Relaxed structures: Pm-3m HoHg(100) on Fm-3m TiC(100)

9 cells of HoHg(100) on 13 of TiC(100), with [001] along [015]; the film is strained by +0.4% and +0.4% in the plane and −0.5% along its normal. The learned potential PET-MAD placed the film on the substrate, for up to three pairs of terminations. DFT then relaxed up to 6 Å on each side of the interface, with the rest of the substrate held and the rest of the film rigid, and the same atoms of each slab alone.

The interface (78 C, 36 Hg, 36 Ho and 78 Ti atoms), relaxed in r2SCAN+rVV10:
228
Lattice="-9.1767 -6.1178 0 6.1178 -9.1767 0 0 0 40.32" pbc="T T F"
C -3.06 -12.236 7.096
C -0.001 -12.236 7.096
C -6.119 -9.177 7.096
C -3.06 -9.177 7.096
C -0.001 -9.177 7.096
C 3.058 -9.177 7.096
C -6.119 -6.118 7.096
C -3.06 -6.118 7.096
C -0.001 -6.118 7.096
C 3.058 -6.118 7.096
C -3.06 -3.059 7.096
C -0.001 -3.059 7.096
C -0.001 0 7.096
Ti -1.531 -13.764 7.197
Ti -4.59 -10.706 7.197
Ti -1.531 -10.706 7.197
Ti 1.528 -10.706 7.197
Ti -7.649 -7.647 7.197
Ti -4.59 -7.647 7.197
Ti -1.531 -7.647 7.197
Ti 1.528 -7.647 7.197
Ti 4.587 -7.647 7.197
Ti -4.59 -4.588 7.197
Ti -1.531 -4.588 7.197
Ti 1.528 -4.588 7.197
Ti -1.531 -1.529 7.197
C -1.531 -13.766 9.27
Ti -3.06 -12.234 9.286
Ti -0.001 -12.234 9.286
C -4.59 -10.707 9.27
C -1.531 -10.707 9.27
C 1.528 -10.707 9.27
Ti -6.119 -9.175 9.286
Ti -3.06 -9.175 9.286
Ti -0.001 -9.175 9.286
Ti 3.058 -9.175 9.286
Ti 6.117 -9.175 9.286
C -7.649 -7.648 9.27
C -4.59 -7.648 9.27
C -1.531 -7.648 9.27
C 1.528 -7.648 9.27
C 4.587 -7.648 9.27
Ti -6.119 -6.116 9.286
Ti -3.06 -6.116 9.286
Ti -0.001 -6.116 9.286
Ti 3.058 -6.116 9.286
C -4.59 -4.589 9.27
C -1.531 -4.589 9.27
C 1.528 -4.589 9.27
Ti -3.06 -3.057 9.286
Ti -0.001 -3.057 9.286
C -1.531 -1.53 9.27
Ti -1.53 -13.763 11.431
C -3.059 -12.236 11.423
C 0 -12.236 11.423
Ti -4.589 -10.704 11.431
Ti -1.531 -10.704 11.431
Ti 1.528 -10.704 11.431
C -6.118 -9.178 11.423
C -3.059 -9.178 11.423
C 0 -9.178 11.423
C 3.058 -9.178 11.423
Ti -7.648 -7.645 11.431
Ti -4.589 -7.645 11.431
Ti -1.531 -7.645 11.431
Ti 1.528 -7.645 11.431
Ti 4.587 -7.645 11.431
C -6.118 -6.119 11.423
C -3.059 -6.119 11.423
C 0 -6.119 11.423
C 3.059 -6.119 11.423
Ti -4.589 -4.586 11.431
Ti -1.53 -4.586 11.431
Ti 1.528 -4.586 11.431
C -3.059 -3.06 11.423
C 0 -3.06 11.423
Ti -1.531 -1.527 11.431
C 0 -0.001 11.423
C -1.534 -13.763 13.604
Ti -3.06 -12.235 13.587
Ti -0.005 -12.229 13.575
C -4.586 -10.707 13.604
C -1.532 -10.709 13.604
C 1.528 -10.704 13.594
Ti -6.115 -9.172 13.576
Ti -3.065 -9.18 13.575
Ti 0.003 -9.18 13.576
Ti 3.054 -9.172 13.576
C -7.646 -7.646 13.594
C -4.591 -7.647 13.594
C -1.531 -7.647 13.608
C 1.529 -7.648 13.594
C 4.589 -7.643 13.604
Ti -9.172 -6.114 13.575
Ti -6.122 -6.122 13.576
Ti -3.06 -6.118 13.573
Ti 0 -6.117 13.573
Ti 3.062 -6.123 13.575
C -4.59 -4.587 13.608
C -1.53 -4.588 13.589
C 1.529 -4.588 13.608
Ti -3.061 -3.058 13.573
Ti 0 -3.057 13.573
C -1.53 -1.528 13.608
Ti -1.526 -13.757 15.721
Ti -4.593 -10.714 15.721
Ti -1.539 -10.702 15.722
Ti 1.537 -10.704 15.716
Ti -7.646 -7.655 15.716
Ti -1.524 -7.651 15.683
Ti 4.596 -7.651 15.721
Ti -4.591 -7.639 15.716
Ti 1.52 -7.649 15.716
Ti -4.593 -4.594 15.683
Ti -1.53 -4.588 15.708
Ti 1.533 -4.582 15.683
Ti -1.536 -1.525 15.683
C -3.06 -12.236 15.803
C 0.003 -12.232 15.772
C -6.12 -9.184 15.775
C -3.063 -9.172 15.772
C -0.008 -9.174 15.775
C 3.065 -9.178 15.775
C -6.116 -6.11 15.775
C -3.054 -6.116 15.769
C -0.003 -6.112 15.769
C 3.054 -6.121 15.772
C -3.058 -3.064 15.769
C -0.006 -3.061 15.769
C 0.003 -0.004 15.772
Ti 0.017 -12.198 17.788
Ti -6.109 -9.167 17.823
Ti -3.096 -9.159 17.787
Ti 0.009 -9.187 17.823
Ti 3.048 -9.167 17.823
Ti 3.04 -6.155 17.787
Ti -9.14 -6.136 17.787
Ti -6.128 -6.129 17.823
Ti -3.045 -6.12 17.795
Ti 0.002 -6.102 17.795
Ti -3.062 -3.074 17.794
Ti -0.016 -3.057 17.794
Ti -3.06 -12.236 17.885
C -1.533 -13.77 18.043
C -4.586 -10.702 18.044
C -1.526 -10.709 18.041
C 1.547 -10.716 17.97
C -7.658 -7.666 17.971
C -4.579 -7.628 17.971
C 1.51 -7.637 17.972
C 4.582 -7.645 18.045
C -1.53 -4.588 17.986
C -1.52 -7.661 18.185
C -4.603 -4.598 18.187
C 1.543 -4.578 18.182
C -1.541 -1.515 18.182
Ho -0.726 -13.452 20.294
Ho -5.393 -11.028 20.293
Ho 2.07 -10.852 20.321
Ho -1.848 -9.911 20.293
Ho 4.906 -8.456 20.294
Ho 0.975 -7.51 20.322
Ho -4.449 -7.107 20.322
Ho 1.385 -2.084 20.321
Ho -1.535 -4.594 20.359
Hg -3.061 -12.243 21.945
Hg -1.952 -7.137 22.154
Hg 1.008 -5.013 22.152
Hg -4.075 -4.175 22.155
Hg -1.115 -2.053 22.153
Hg 0.077 -10.156 22.436
Hg -5.15 -9.102 22.434
Hg 2.973 -8.213 22.429
Hg -7.096 -6.206 22.431
Ho -0.522 -12.69 23.942
Ho -2.616 -9.701 23.942
Ho 5.666 -8.666 23.941
Ho 3.572 -5.679 23.94
Ho 2.605 -10.758 24.032
Ho 0.447 -7.611 24.033
Ho -4.549 -6.575 24.032
Ho -1.533 -4.596 23.99
Ho 1.481 -2.615 24.032
Hg -3.063 -12.243 25.771
Hg -0.004 -10.204 25.771
Hg -5.102 -9.184 25.771
Hg 3.055 -8.164 25.771
Hg -2.043 -7.145 25.771
Hg -7.142 -6.125 25.771
Hg 1.016 -5.106 25.771
Hg -4.083 -4.086 25.771
Hg -1.024 -2.047 25.771
Ho -0.514 -12.753 27.592
Ho 2.545 -10.713 27.592
Ho -2.553 -9.694 27.592
Ho 5.604 -8.674 27.592
Ho 0.506 -7.655 27.592
Ho -4.592 -6.635 27.592
Ho 3.565 -5.615 27.592
Ho -1.534 -4.596 27.592
Ho 1.525 -2.556 27.592
Hg -3.061 -12.237 29.458
Hg -0.002 -10.198 29.458
Hg -5.101 -9.178 29.458
Hg 3.057 -8.158 29.458
Hg -2.042 -7.139 29.458
Hg -7.14 -6.119 29.458
Hg 1.017 -5.099 29.458
Hg -4.081 -4.08 29.458
Hg -1.022 -2.041 29.458
Ho -0.514 -12.759 31.336
Ho 2.545 -10.719 31.336
Ho -2.554 -9.7 31.336
Ho 5.604 -8.68 31.336
Ho 0.505 -7.66 31.336
Ho -4.593 -6.641 31.336
Ho 3.564 -5.621 31.336
Ho -1.534 -4.602 31.336
Ho 1.525 -2.562 31.336
Hg -3.067 -12.25 33.004
Hg -0.008 -10.211 33.004
Hg -5.106 -9.191 33.004
Hg 3.051 -8.172 33.004
Hg -2.047 -7.152 33.004
Hg -7.145 -6.132 33.004
Hg 1.012 -5.113 33.004
Hg -4.086 -4.093 33.004
Hg -1.027 -2.054 33.004

The strained slab of Pm-3m HoHg(100) alone (36 Hg and 36 Ho atoms), relaxed in r2SCAN+rVV10:
72
Lattice="-9.1767 -6.1178 0 6.1178 -9.1767 0 0 0 25.92" pbc="T T F"
Ho -0.515 -12.75 6.865
Ho 2.542 -10.711 6.864
Ho -2.553 -9.691 6.865
Ho 5.602 -8.672 6.865
Ho 0.504 -7.654 6.866
Ho -4.594 -6.631 6.866
Ho 3.563 -5.615 6.865
Ho -1.537 -4.593 6.865
Ho 1.522 -2.553 6.865
Hg -3.065 -12.241 8.394
Hg -0.006 -10.202 8.399
Hg -5.104 -9.182 8.389
Hg 3.053 -8.163 8.396
Hg -2.046 -7.142 8.395
Hg -7.144 -6.122 8.395
Hg 1.013 -5.103 8.392
Hg -4.085 -4.082 8.399
Hg -1.027 -2.045 8.395
Ho -0.516 -12.751 10.345
Ho 2.543 -10.711 10.345
Ho -2.556 -9.692 10.345
Ho 5.602 -8.672 10.345
Ho 0.503 -7.652 10.345
Ho -4.595 -6.634 10.345
Ho 3.562 -5.613 10.344
Ho -1.536 -4.594 10.345
Ho 1.523 -2.555 10.344
Hg -3.066 -12.241 12.098
Hg -0.007 -10.202 12.098
Hg -5.105 -9.182 12.098
Hg 3.052 -8.162 12.098
Hg -2.046 -7.143 12.098
Hg -7.144 -6.123 12.098
Hg 1.013 -5.103 12.098
Hg -4.085 -4.084 12.098
Hg -1.026 -2.045 12.098
Ho -0.517 -12.751 13.919
Ho 2.542 -10.711 13.919
Ho -2.556 -9.692 13.919
Ho 5.601 -8.672 13.919
Ho 0.503 -7.652 13.919
Ho -4.595 -6.633 13.919
Ho 3.562 -5.613 13.919
Ho -1.536 -4.594 13.919
Ho 1.523 -2.554 13.919
Hg -3.064 -12.235 15.786
Hg -0.005 -10.195 15.786
Hg -5.103 -9.176 15.786
Hg 3.054 -8.156 15.786
Hg -2.044 -7.137 15.786
Hg -7.143 -6.117 15.786
Hg 1.015 -5.097 15.786
Hg -4.084 -4.078 15.786
Hg -1.025 -2.038 15.786
Ho -0.517 -12.757 17.663
Ho 2.542 -10.717 17.663
Ho -2.556 -9.698 17.663
Ho 5.601 -8.678 17.663
Ho 0.503 -7.658 17.663
Ho -4.596 -6.639 17.663
Ho 3.562 -5.619 17.663
Ho -1.537 -4.599 17.663
Ho 1.522 -2.56 17.663
Hg -3.069 -12.248 19.331
Hg -0.01 -10.209 19.331
Hg -5.109 -9.189 19.331
Hg 3.049 -8.169 19.331
Hg -2.05 -7.15 19.331
Hg -7.148 -6.13 19.331
Hg 1.009 -5.111 19.331
Hg -4.089 -4.091 19.331
Hg -1.03 -2.052 19.331

The interface (78 C, 36 Hg, 36 Ho and 78 Ti atoms), relaxed in r2SCAN+rVV10:
228
Lattice="-9.1767 -6.1178 0 6.1178 -9.1767 0 0 0 40.32" pbc="T T F"
C -3.06 -12.236 7.144
C -0.001 -12.236 7.144
C -6.119 -9.177 7.144
C -3.06 -9.177 7.144
C -0.001 -9.177 7.144
C 3.058 -9.177 7.144
C -6.119 -6.118 7.144
C -3.06 -6.118 7.144
C -0.001 -6.118 7.144
C 3.058 -6.118 7.144
C -3.06 -3.059 7.144
C -0.001 -3.059 7.144
C -0.001 0 7.144
Ti -1.531 -13.764 7.244
Ti -4.59 -10.706 7.244
Ti -1.531 -10.706 7.244
Ti 1.528 -10.706 7.244
Ti -7.649 -7.647 7.244
Ti -4.59 -7.647 7.244
Ti -1.531 -7.647 7.244
Ti 1.528 -7.647 7.244
Ti 4.587 -7.647 7.244
Ti -4.59 -4.588 7.244
Ti -1.531 -4.588 7.244
Ti 1.528 -4.588 7.244
Ti -1.531 -1.529 7.244
C -1.531 -13.766 9.317
Ti -3.06 -12.234 9.334
Ti -0.001 -12.234 9.334
C -4.59 -10.707 9.317
C -1.531 -10.707 9.317
C 1.528 -10.707 9.317
Ti -6.119 -9.175 9.334
Ti -3.06 -9.175 9.334
Ti -0.001 -9.175 9.334
Ti 3.058 -9.175 9.334
Ti 6.117 -9.175 9.334
C -7.649 -7.648 9.317
C -4.59 -7.648 9.317
C -1.531 -7.648 9.317
C 1.528 -7.648 9.317
C 4.587 -7.648 9.317
Ti -6.119 -6.116 9.334
Ti -3.06 -6.116 9.334
Ti -0.001 -6.116 9.334
Ti 3.058 -6.116 9.334
C -4.59 -4.589 9.317
C -1.531 -4.589 9.317
C 1.528 -4.589 9.317
Ti -3.06 -3.057 9.334
Ti -0.001 -3.057 9.334
C -1.531 -1.53 9.317
Ti -1.53 -13.763 11.478
C -3.059 -12.236 11.47
C 0 -12.236 11.47
Ti -4.589 -10.704 11.478
Ti -1.531 -10.704 11.478
Ti 1.528 -10.704 11.478
C -6.118 -9.178 11.47
C -3.059 -9.178 11.47
C 0 -9.178 11.47
C 3.058 -9.178 11.47
Ti -7.648 -7.645 11.478
Ti -4.589 -7.645 11.478
Ti -1.531 -7.645 11.478
Ti 1.528 -7.645 11.478
Ti 4.587 -7.645 11.478
C -6.118 -6.119 11.47
C -3.059 -6.119 11.47
C 0 -6.119 11.47
C 3.059 -6.119 11.47
Ti -4.589 -4.586 11.478
Ti -1.53 -4.586 11.478
Ti 1.528 -4.586 11.478
C -3.059 -3.06 11.47
C 0 -3.06 11.47
Ti -1.531 -1.527 11.478
C 0 -0.001 11.47
Ti -3.059 -12.237 13.629
Ti -0.005 -12.241 13.628
C -1.532 -10.708 13.644
C 1.526 -10.708 13.644
Ti -6.118 -9.176 13.629
Ti -3.06 -9.18 13.626
Ti -0.003 -9.179 13.623
Ti 3.059 -9.175 13.624
Ti 6.117 -9.174 13.629
C -7.647 -7.647 13.649
C -1.533 -7.647 13.641
C 1.531 -7.646 13.643
C 4.59 -7.646 13.643
Ti -6.122 -6.118 13.63
Ti -3.063 -6.118 13.623
Ti 0.003 -6.116 13.621
Ti 3.062 -6.115 13.627
C -4.594 -4.589 13.643
C -1.531 -4.588 13.642
C 1.532 -4.587 13.638
Ti -3.065 -3.06 13.623
Ti 0.002 -3.057 13.624
C -1.53 -1.528 13.643
C -1.532 -13.765 13.659
C -4.588 -10.707 13.655
C -4.591 -7.645 13.651
Ti -1.529 -7.643 15.748
Ti -1.536 -4.585 15.746
Ti -1.533 -13.77 15.778
C -3.058 -12.236 15.835
C -0.005 -12.242 15.83
Ti -4.585 -10.705 15.768
Ti -1.528 -10.712 15.768
Ti 1.522 -10.704 15.752
C -6.108 -9.174 15.829
C -3.06 -9.177 15.816
C 0 -9.176 15.803
C 3.054 -9.182 15.804
Ti 1.531 -7.655 15.752
Ti -7.655 -7.645 15.77
Ti -4.584 -7.647 15.764
Ti 4.589 -7.646 15.771
C -6.127 -6.122 15.837
C -3.06 -6.115 15.81
C -0.002 -6.12 15.798
C 3.064 -6.116 15.82
Ti -4.597 -4.595 15.768
Ti 1.536 -4.585 15.764
C -3.066 -3.059 15.8
C -0.006 -3.058 15.804
Ti -1.536 -1.534 15.751
C -0.004 -0.002 15.827
Ti 0.002 -6.123 17.846
Ti -3.056 -12.233 17.894
Ti 0.015 -12.24 17.892
Ti -6.108 -9.165 17.886
Ti -3.037 -9.161 17.867
Ti 0.001 -9.159 17.86
Ti 3.05 -9.2 17.863
Ti 6.085 -9.195 17.891
C 4.574 -7.661 17.942
Ti -6.129 -6.138 17.901
Ti -3.031 -6.108 17.866
Ti 3.048 -6.127 17.875
C 1.527 -4.594 17.902
Ti -3.079 -3.051 17.852
Ti -0.032 -3.071 17.855
C -1.516 -10.695 17.951
C 1.532 -10.711 18.008
C -7.657 -7.661 17.987
C -4.585 -7.638 18.029
C -1.525 -7.638 17.978
C 1.525 -7.65 17.996
C -4.593 -4.592 17.954
C -1.53 -4.585 17.997
C -1.55 -1.543 17.997
C -1.552 -13.773 18.163
C -4.566 -10.692 18.151
Hg 1.789 -4.541 20.129
Hg -1.324 -10.787 20.22
Hg 4.471 -7.537 20.196
Hg -4.741 -4.839 20.219
Hg 1.547 -9.066 20.334
Hg 1.012 -1.524 20.274
Hg -3.346 -7.724 20.361
Hg -1.855 -3.253 20.388
Ho -4.386 -10.671 20.549
Ho -1.693 -13.754 20.555
Hg -0.494 -6.246 20.704
Ho 1.175 -11.582 21.951
Ho 4.56 -9.841 21.984
Ho -5.798 -7.431 22.1
Ho 2.28 -6.76 22.133
Ho -1.125 -8.706 22.233
Ho -2.836 -5.387 22.375
Ho 0.465 -3.598 22.467
Hg -5.977 -10.201 23.668
Hg -4.336 -13.277 23.953
Hg -1.246 -11.249 24.011
Hg 1.796 -9.195 23.992
Hg -8.378 -7.026 24.019
Hg -5.477 -4.961 23.973
Hg -3.421 -8.14 24.085
Hg -0.213 -6.13 24.065
Hg -2.345 -2.932 24.053
Ho -1.791 -13.731 25.725
Ho 1.268 -11.692 25.725
Ho -3.83 -10.672 25.725
Ho 4.327 -9.652 25.725
Ho -0.772 -8.633 25.725
Ho -5.87 -7.613 25.725
Ho 2.287 -6.593 25.725
Ho -2.811 -5.574 25.725
Ho 0.248 -3.535 25.725
Hg -4.34 -13.221 27.546
Hg -1.281 -11.182 27.546
Hg -6.38 -10.162 27.546
Hg 1.778 -9.143 27.546
Hg -3.321 -8.123 27.546
Hg -8.419 -7.103 27.546
Hg -0.262 -6.084 27.546
Hg -5.36 -5.064 27.546
Hg -2.301 -3.025 27.546
Ho -1.79 -13.735 29.386
Ho 1.269 -11.696 29.386
Ho -3.829 -10.676 29.386
Ho 4.328 -9.656 29.386
Ho -0.77 -8.637 29.386
Ho -5.869 -7.617 29.386
Ho 2.289 -6.597 29.386
Ho -2.81 -5.578 29.386
Ho 0.249 -3.539 29.386
Hg -4.342 -13.22 31.369
Hg -1.283 -11.181 31.369
Hg -6.381 -10.162 31.369
Hg 1.776 -9.142 31.369
Hg -3.322 -8.122 31.369
Hg -8.421 -7.103 31.369
Hg -0.264 -6.083 31.369
Hg -5.362 -5.063 31.369
Hg -2.303 -3.024 31.369
Ho -1.789 -13.737 33.058
Ho 1.27 -11.698 33.058
Ho -3.829 -10.678 33.058
Ho 4.329 -9.659 33.058
Ho -0.77 -8.639 33.058
Ho -5.868 -7.619 33.058
Ho 2.289 -6.6 33.058
Ho -2.809 -5.58 33.058
Ho 0.25 -3.541 33.058

The strained slab of Pm-3m HoHg(100) alone (36 Hg and 36 Ho atoms), relaxed in r2SCAN+rVV10:
72
Lattice="-9.1767 -6.1178 0 6.1178 -9.1767 0 0 0 25.92" pbc="T T F"
Hg -4.371 -13.242 6.692
Hg -1.311 -11.204 6.691
Hg -6.41 -10.184 6.695
Hg 1.754 -9.165 6.692
Hg -3.352 -8.145 6.692
Hg -8.448 -7.127 6.692
Hg -0.287 -6.101 6.692
Hg -5.389 -5.087 6.691
Hg -2.327 -3.045 6.693
Ho -1.819 -13.752 8.361
Ho 1.239 -11.714 8.361
Ho -3.858 -10.694 8.363
Ho 4.3 -9.675 8.365
Ho -0.799 -8.654 8.357
Ho -5.898 -7.634 8.363
Ho 2.259 -6.617 8.364
Ho -2.839 -5.596 8.362
Ho 0.22 -3.556 8.365
Hg -4.367 -13.239 10.229
Hg -1.308 -11.199 10.228
Hg -6.408 -10.181 10.23
Hg 1.748 -9.162 10.229
Hg -3.348 -8.141 10.228
Hg -8.446 -7.121 10.23
Hg -0.29 -6.105 10.229
Hg -5.389 -5.081 10.228
Hg -2.33 -3.044 10.229
Ho -1.819 -13.75 12.004
Ho 1.24 -11.711 12.004
Ho -3.858 -10.691 12.004
Ho 4.299 -9.672 12.004
Ho -0.799 -8.652 12.004
Ho -5.897 -7.632 12.004
Ho 2.26 -6.613 12.004
Ho -2.838 -5.593 12.004
Ho 0.221 -3.554 12.004
Hg -4.368 -13.24 13.825
Hg -1.309 -11.201 13.825
Hg -6.407 -10.181 13.825
Hg 1.75 -9.162 13.825
Hg -3.348 -8.142 13.825
Hg -8.446 -7.123 13.825
Hg -0.289 -6.103 13.825
Hg -5.387 -5.083 13.825
Hg -2.328 -3.044 13.825
Ho -1.817 -13.754 15.665
Ho 1.241 -11.715 15.665
Ho -3.857 -10.695 15.665
Ho 4.3 -9.675 15.665
Ho -0.798 -8.656 15.665
Ho -5.896 -7.636 15.665
Ho 2.261 -6.617 15.665
Ho -2.837 -5.597 15.665
Ho 0.222 -3.558 15.665
Hg -4.369 -13.239 17.648
Hg -1.31 -11.2 17.648
Hg -6.409 -10.181 17.648
Hg 1.748 -9.161 17.648
Hg -3.35 -8.141 17.648
Hg -8.448 -7.122 17.648
Hg -0.291 -6.102 17.648
Hg -5.389 -5.082 17.648
Hg -2.33 -3.043 17.648
Ho -1.817 -13.756 19.337
Ho 1.242 -11.717 19.337
Ho -3.856 -10.697 19.337
Ho 4.301 -9.678 19.337
Ho -0.797 -8.658 19.337
Ho -5.895 -7.638 19.337
Ho 2.262 -6.619 19.337
Ho -2.836 -5.599 19.337
Ho 0.223 -3.56 19.337
